Relaxed point defects in CuAl2SiSnAs5 (Cm)

Each is one defect in a periodic cell, named by the atoms that it adds and removes. Nearby atoms may have rearranged, and its site needn't be the most stable one. Unless it was free, the lattice is the bulk crystal's, which may come from another functional.

One Cu vacancy (Al12As30Cu5Si6Sn6), relaxed in r2SCAN:
59
Lattice="3.1003 0 -10.9507 11.9734 6.0287 -5.4854 23.9467 0 -10.9708" pbc="T T T"
As 34.117 4.026 -24.327
Al 30.991 4.015 -20.784
As 28.608 4.012 -20.259
Si 24.411 2.011 -19.642
As 32.551 4.014 -18.854
As 22.143 2.003 -18.842
Sn 28.078 2.004 -18.667
As 25.675 1.859 -17.686
Al 21.758 4.015 -17.453
Al 21.795 0 -17.411
As 19.439 0 -16.659
As 19.419 4.021 -16.675
Cu 25.445 3.958 -16.588
As 23.37 0 -15.529
As 23.275 4.006 -15.53
Al 19.018 2.014 -15.298
Al 29.45 4.013 -15.301
As 16.635 2.017 -14.774
As 27.062 4.011 -14.808
Si 12.412 0 -14.19
Si 22.827 1.976 -14.212
Si 12.437 4.018 -14.157
As 10.162 0 -13.361
As 20.578 2.014 -13.369
Sn 26.577 1.967 -13.254
Sn 16.142 0 -13.198
Sn 16.104 4.025 -13.181
As 24.151 2.009 -12.269
As 13.715 0 -12.238
As 13.702 4.17 -12.2
Al 20.199 0 -11.979
Al 9.784 2.014 -11.968
Al 20.192 4.023 -11.975
As 17.873 0 -11.18
As 7.445 2.008 -11.189
As 17.867 4.03 -11.18
Cu 23.884 0 -11.054
Cu 13.471 2.071 -11.102
Cu 23.884 4.016 -11.06
As 21.707 0 -10.053
As 21.711 4.019 -10.054
As 11.301 2.023 -10.044
Al 7.049 0 -9.816
Al 17.477 2.015 -9.815
As 4.672 0 -9.286
As 15.088 2.017 -9.322
Si 10.867 0 -8.725
Si 10.853 4.053 -8.727
As 8.614 0 -7.889
Sn 14.604 4.062 -7.769
Sn 14.613 0 -7.74
As 12.182 0 -6.779
As 12.178 4.02 -6.784
Al 8.219 2.006 -6.49
As 5.893 1.999 -5.695
Cu 11.911 2.013 -5.575
As 9.738 2.01 -4.568
Al 5.452 0 -4.303
As 3.041 0 -3.937
